Relaxed structures: F-43m ZnS(110) on F-43m BeSe(100)

4 cells of ZnS(110) on 6 of BeSe(100), with [1-10] along [01-1]; the film is strained by +1.8% and −4.0% in the plane and +0.3% along its normal. The learned potential PET-MAD placed the film on the substrate, for up to three pairs of terminations. DFT then relaxed up to 6 Å on each side of the interface, with the rest of the substrate held and the rest of the film rigid, and the same atoms of each slab alone.

The interface (42 Be, 40 S, 42 Se and 40 Zn atoms), relaxed in r2SCAN+rVV10:
164
Lattice="0 7.291 0 -10.9365 -3.6455 0 0 0 50.4" pbc="T T F"
Be -9.101 -1.821 7.553
Se -5.467 -0.166 7.628
Se -9.114 0.169 7.628
Se -1.823 0.169 7.628
Be -5.456 1.825 7.553
Se -9.112 3.479 7.628
Se -1.821 3.479 7.628
Se -5.468 3.814 7.628
Be -1.81 5.47 7.553
Be -10.935 -3.645 8.964
Be -7.29 0 8.964
Be -3.645 -0.004 8.966
Be -7.29 3.641 8.966
Be -3.644 3.646 8.964
Be 0.001 3.641 8.966
Se -10.93 -1.826 10.273
Se -7.296 -1.824 10.27
Se -7.284 1.82 10.273
Se -3.651 1.821 10.27
Se -3.639 5.465 10.273
Se -0.005 5.467 10.27
Be -5.468 -1.822 11.549
Be -9.114 1.823 11.549
Be -1.823 1.823 11.549
Be -9.113 -1.823 11.559
Be -5.468 1.823 11.559
Be -1.822 5.468 11.559
Se -9.114 0 12.833
Se -5.468 0 12.833
Se -1.823 0 12.833
Se -9.114 3.646 12.833
Se -5.468 3.646 12.833
Se -1.823 3.646 12.833
Be -7.291 0 14.122
Be -3.646 0 14.122
Be 0 0 14.122
Be -7.291 3.646 14.122
Be -3.646 3.646 14.122
Be 0 3.645 14.122
Se -7.291 -1.823 15.411
Se -7.291 1.823 15.411
Se -3.646 1.823 15.411
Se 0 1.823 15.411
Se -3.646 5.468 15.411
Se 0 5.468 15.411
Be -9.114 -1.823 16.7
Be -5.468 -1.823 16.7
Be -9.114 1.823 16.7
Be -5.468 1.823 16.7
Be -1.823 1.823 16.7
Be -1.823 5.468 16.7
Se -9.114 0 17.988
Se -5.468 0 17.988
Se -1.823 0 17.988
Se -9.114 3.646 17.988
Se -5.468 3.646 17.988
Se -1.823 3.646 17.988
Be -10.91 -0.005 19.217
Be -3.677 -0.015 19.226
Be -10.914 3.623 19.224
Be -3.669 3.621 19.253
Be -7.282 0.016 19.35
Be -7.286 3.678 19.378
Se -10.849 -1.83 20.452
Se -10.883 1.799 20.466
Se -3.691 1.771 20.5
Se -3.737 5.469 20.477
Se -7.267 1.829 20.728
Se -7.282 -1.747 20.772
Be -1.741 1.697 21.595
Be -1.871 5.404 21.579
Be -9.178 1.889 21.932
Be -9.238 -1.745 21.97
Be -5.337 -1.727 22.035
Be -5.371 1.812 22.011
Se -2.134 3.513 22.727
Se -1.49 -0.145 22.832
Se -9.149 3.705 23.232
Se -9.671 0.156 23.304
Se -5.357 3.673 23.348
Se -5.196 0.041 23.46
Be -3.131 0.626 23.764
Be -0.796 4.413 23.972
Be -7.249 3.644 24.321
Zn -3.835 3.471 25.309
Zn -8.679 -0.043 25.463
S -2.551 1.544 25.569
S -2.096 5.075 25.607
S -7.585 -2.032 25.701
S -7.546 1.929 25.667
Zn -9.226 3.569 25.763
Zn -3.577 -0.461 25.955
S -10.321 -0.239 27.331
Zn -0.96 1.688 27.365
S -10.574 3.45 27.536
S -4.867 3.504 27.485
Zn -6.385 -2.097 27.626
S -5.037 -0.228 27.634
Zn -6.3 1.731 27.555
Zn -0.871 5.141 27.557
Zn -9.14 -0.217 29.352
Zn -3.593 -0.175 29.441
S -7.707 1.609 29.408
S -2.19 1.65 29.368
Zn -9.132 3.421 29.393
Zn -3.618 3.451 29.413
S -2.209 5.269 29.428
S -7.742 -2.047 29.466
Zn -6.366 -2.026 31.311
S -10.426 -0.203 31.31
S -4.958 -0.203 31.31
Zn -6.366 1.619 31.311
Zn -0.898 1.619 31.311
S -10.426 3.442 31.31
S -4.958 3.442 31.31
Zn -0.898 5.265 31.311
S -7.692 -2.026 33.214
Zn -9.1 -0.203 33.215
Zn -3.632 -0.203 33.215
S -7.692 1.619 33.214
S -2.224 1.619 33.214
Zn -9.1 3.442 33.215
Zn -3.632 3.442 33.215
S -2.224 5.265 33.214
Zn -6.366 -2.026 35.119
S -10.426 -0.203 35.118
S -4.958 -0.203 35.118
Zn -6.366 1.619 35.119
Zn -0.898 1.619 35.119
S -10.426 3.442 35.118
S -4.958 3.442 35.118
Zn -0.898 5.265 35.119
S -7.692 -2.026 37.022
Zn -9.1 -0.203 37.023
Zn -3.632 -0.203 37.023
S -7.692 1.619 37.022
S -2.224 1.619 37.022
Zn -9.1 3.442 37.023
Zn -3.632 3.442 37.023
S -2.224 5.265 37.022
Zn -6.355 -2.02 38.894
S -10.407 -0.197 38.947
S -4.939 -0.197 38.947
Zn -6.355 1.626 38.894
Zn -0.887 1.626 38.894
S -10.407 3.449 38.947
S -4.939 3.449 38.947
Zn -0.887 5.271 38.894
S -7.699 -2.015 40.797
S -7.699 1.63 40.797
S -2.23 1.63 40.797
S -2.23 5.276 40.797
Zn -9.115 -0.193 40.921
Zn -3.647 -0.193 40.921
Zn -9.115 3.453 40.921
Zn -3.647 3.453 40.921
Zn -5.99 1.631 42.269
Zn -0.522 1.631 42.269
Zn -5.99 5.277 42.269
Zn -0.522 5.277 42.269
S -10.335 -0.193 42.868
S -4.866 -0.193 42.868
S -10.335 3.453 42.868
S -4.866 3.453 42.868

The strained slab of F-43m ZnS(110) alone (40 S and 40 Zn atoms), relaxed in r2SCAN+rVV10:
80
Lattice="0 7.291 0 -10.9365 -3.6455 0 0 0 30.72" pbc="T T F"
S -7.585 -2.027 6.657
S -7.585 1.619 6.657
S -2.117 1.62 6.657
S -2.117 5.265 6.658
Zn -8.707 -0.204 7.256
Zn -3.239 -0.202 7.257
Zn -8.709 3.442 7.256
Zn -3.24 3.443 7.257
Zn -6.365 -2.028 8.605
Zn -6.366 1.617 8.605
Zn -0.898 1.618 8.607
Zn -0.898 5.263 8.605
S -10.417 -0.206 8.731
S -4.949 -0.205 8.731
S -10.418 3.44 8.731
S -4.949 3.441 8.732
S -7.657 -2.032 10.581
Zn -9.073 -0.209 10.632
Zn -3.606 -0.209 10.632
S -7.657 1.614 10.581
S -2.189 1.614 10.582
Zn -9.073 3.436 10.632
Zn -3.605 3.437 10.632
S -2.189 5.26 10.582
Zn -6.354 -2.038 12.506
S -10.414 -0.215 12.505
S -4.946 -0.215 12.505
Zn -6.354 1.607 12.506
Zn -0.886 1.607 12.506
S -10.414 3.43 12.505
S -4.946 3.43 12.505
Zn -0.886 5.253 12.506
S -7.68 -2.038 14.409
Zn -9.088 -0.216 14.41
Zn -3.62 -0.215 14.41
S -7.68 1.607 14.409
S -2.212 1.607 14.409
Zn -9.088 3.43 14.41
Zn -3.62 3.43 14.41
S -2.212 5.253 14.409
Zn -6.354 -2.038 16.314
S -10.414 -0.215 16.313
S -4.946 -0.215 16.313
Zn -6.354 1.607 16.314
Zn -0.886 1.607 16.314
S -10.414 3.43 16.313
S -4.946 3.43 16.313
Zn -0.886 5.253 16.314
S -7.68 -2.038 18.217
Zn -9.088 -0.216 18.218
Zn -3.62 -0.215 18.218
S -7.68 1.607 18.217
S -2.212 1.607 18.217
Zn -9.088 3.43 18.218
Zn -3.62 3.43 18.218
S -2.212 5.253 18.217
Zn -6.344 -2.032 20.089
S -10.395 -0.209 20.142
S -4.927 -0.209 20.142
Zn -6.344 1.614 20.089
Zn -0.875 1.614 20.089
S -10.395 3.437 20.142
S -4.927 3.437 20.142
Zn -0.875 5.259 20.089
S -7.687 -2.028 21.992
S -7.687 1.618 21.992
S -2.218 1.618 21.992
S -2.218 5.263 21.992
Zn -9.104 -0.205 22.116
Zn -3.635 -0.205 22.116
Zn -9.104 3.44 22.116
Zn -3.635 3.44 22.116
Zn -5.978 1.619 23.464
Zn -0.51 1.619 23.464
Zn -5.978 5.265 23.464
Zn -0.51 5.265 23.464
S -10.323 -0.205 24.063
S -4.854 -0.205 24.063
S -10.323 3.441 24.063
S -4.854 3.441 24.063

The interface (42 Be, 40 S, 42 Se and 40 Zn atoms), relaxed in r2SCAN+rVV10:
164
Lattice="0 7.291 0 -10.9365 -3.6455 0 0 0 51.84" pbc="T T F"
Se -5.472 -0.001 6.801
Se -9.117 3.645 6.801
Se -1.826 3.645 6.801
Be -6.823 -0.001 8.349
Be -10.468 3.644 8.349
Be -3.177 3.644 8.349
Be -4.125 -0.001 8.351
Be -7.77 3.645 8.351
Be -0.479 3.644 8.351
Se -7.295 -1.823 9.507
Se -7.29 1.821 9.506
Se -3.649 1.822 9.507
Se 0 1.821 9.506
Se -3.645 5.467 9.506
Se -0.004 5.468 9.507
Be -9.116 -1.798 10.807
Be -9.115 1.795 10.803
Be -5.47 1.847 10.807
Be -1.824 1.795 10.803
Be -5.47 5.441 10.803
Be -1.825 5.493 10.807
Se -9.113 0 12.097
Se -5.468 -0.004 12.074
Se -1.822 0 12.097
Se -9.113 3.642 12.074
Se -5.468 3.645 12.097
Se -1.822 3.642 12.074
Be -7.291 0 13.365
Be -3.646 0 13.365
Be 0 0 13.365
Be -7.291 3.646 13.365
Be -3.646 3.646 13.365
Be 0 3.645 13.365
Se -7.291 -1.823 14.653
Se -7.291 1.823 14.653
Se -3.646 1.823 14.653
Se 0 1.823 14.653
Se -3.646 5.468 14.653
Se 0 5.468 14.653
Be -9.114 -1.823 15.942
Be -5.468 -1.823 15.942
Be -9.114 1.823 15.942
Be -5.468 1.823 15.942
Be -1.823 1.823 15.942
Be -1.823 5.468 15.942
Se -9.114 0 17.231
Se -5.468 0 17.231
Se -1.823 0 17.231
Se -9.114 3.646 17.231
Se -5.468 3.646 17.231
Se -1.823 3.646 17.231
Be -7.291 0 18.52
Be -3.646 0 18.52
Be 0 0 18.52
Be -7.291 3.646 18.52
Be -3.646 3.646 18.52
Be 0 3.646 18.52
Se -10.925 -1.823 19.816
Se -7.305 -1.823 19.793
Se -10.927 1.823 19.799
Se -7.31 1.822 19.81
Se -3.637 1.823 19.784
Se -3.634 5.468 19.802
Be -5.491 -1.823 21.046
Be -5.452 1.823 21.043
Be -9.09 -1.823 21.112
Be -9.145 1.823 21.117
Be -1.836 1.823 21.074
Be -1.788 5.468 21.079
Se -5.472 0.002 22.324
Se -5.472 3.643 22.324
Se -9.114 -0.003 22.439
Se -1.809 0.003 22.377
Se -9.114 3.648 22.439
Se -1.809 3.642 22.378
Be -3.664 -0.438 23.485
Be -3.664 4.083 23.485
Be -7.242 0.458 23.553
Be -0.018 0.457 23.606
Be -7.242 3.186 23.553
Be -0.018 3.188 23.607
Se -3.701 5.468 24.982
Se -7.118 1.822 25.072
Se -0.148 1.822 25.145
S -8.608 -0.022 27.703
S -3.103 0.013 27.746
S -8.61 3.642 27.704
S -3.105 3.605 27.742
Zn -9.807 -1.835 28.19
Zn -9.729 1.81 28.289
Zn -4.287 1.81 28.308
Zn -4.247 5.455 28.251
S -5.952 -1.837 29.746
Zn -7.389 -0.029 29.65
Zn -1.899 -0.005 29.693
Zn -7.39 3.647 29.651
Zn -1.901 3.622 29.69
S -5.988 1.809 29.777
S -0.483 1.809 29.776
S -0.491 5.454 29.778
S -8.666 -0.016 31.631
S -3.211 -0.016 31.641
S -8.666 3.631 31.631
S -3.21 3.63 31.64
Zn -10.08 -1.838 31.676
Zn -10.082 1.807 31.678
Zn -4.628 1.807 31.672
Zn -4.63 5.453 31.666
S -5.957 -1.838 33.555
Zn -7.366 -0.015 33.555
Zn -1.898 -0.015 33.555
S -5.957 1.808 33.555
S -0.489 1.808 33.555
Zn -7.366 3.63 33.555
Zn -1.898 3.63 33.555
S -0.489 5.453 33.555
Zn -10.1 -1.838 35.459
S -8.692 -0.015 35.459
S -3.223 -0.015 35.459
Zn -10.1 1.807 35.459
Zn -4.632 1.807 35.459
S -8.692 3.63 35.459
S -3.223 3.63 35.459
Zn -4.632 5.453 35.459
S -5.957 -1.838 37.363
Zn -7.366 -0.015 37.363
Zn -1.898 -0.015 37.363
S -5.957 1.808 37.363
S -0.489 1.808 37.363
Zn -7.366 3.63 37.363
Zn -1.898 3.63 37.363
S -0.489 5.453 37.363
Zn -10.1 -1.838 39.267
S -8.692 -0.015 39.267
S -3.223 -0.015 39.267
Zn -10.1 1.807 39.267
Zn -4.632 1.807 39.267
S -8.692 3.63 39.267
S -3.223 3.63 39.267
Zn -4.632 5.453 39.267
Zn -7.356 -0.009 41.139
Zn -1.887 -0.009 41.139
Zn -7.356 3.637 41.139
Zn -1.887 3.637 41.139
S -5.939 -1.832 41.191
S -5.939 1.814 41.191
S -0.471 1.814 41.191
S -0.471 5.459 41.191
S -8.698 -0.005 43.041
S -3.23 -0.005 43.041
S -8.698 3.641 43.041
S -3.23 3.641 43.041
Zn -10.115 -1.828 43.166
Zn -10.115 1.818 43.166
Zn -4.647 1.818 43.166
Zn -4.647 5.463 43.166
Zn -6.99 -0.003 44.513
Zn -1.522 -0.003 44.513
Zn -6.99 3.642 44.513
Zn -1.522 3.642 44.513
S -5.866 -1.827 45.113
S -5.866 1.818 45.113
S -0.398 1.818 45.113
S -0.398 5.464 45.113
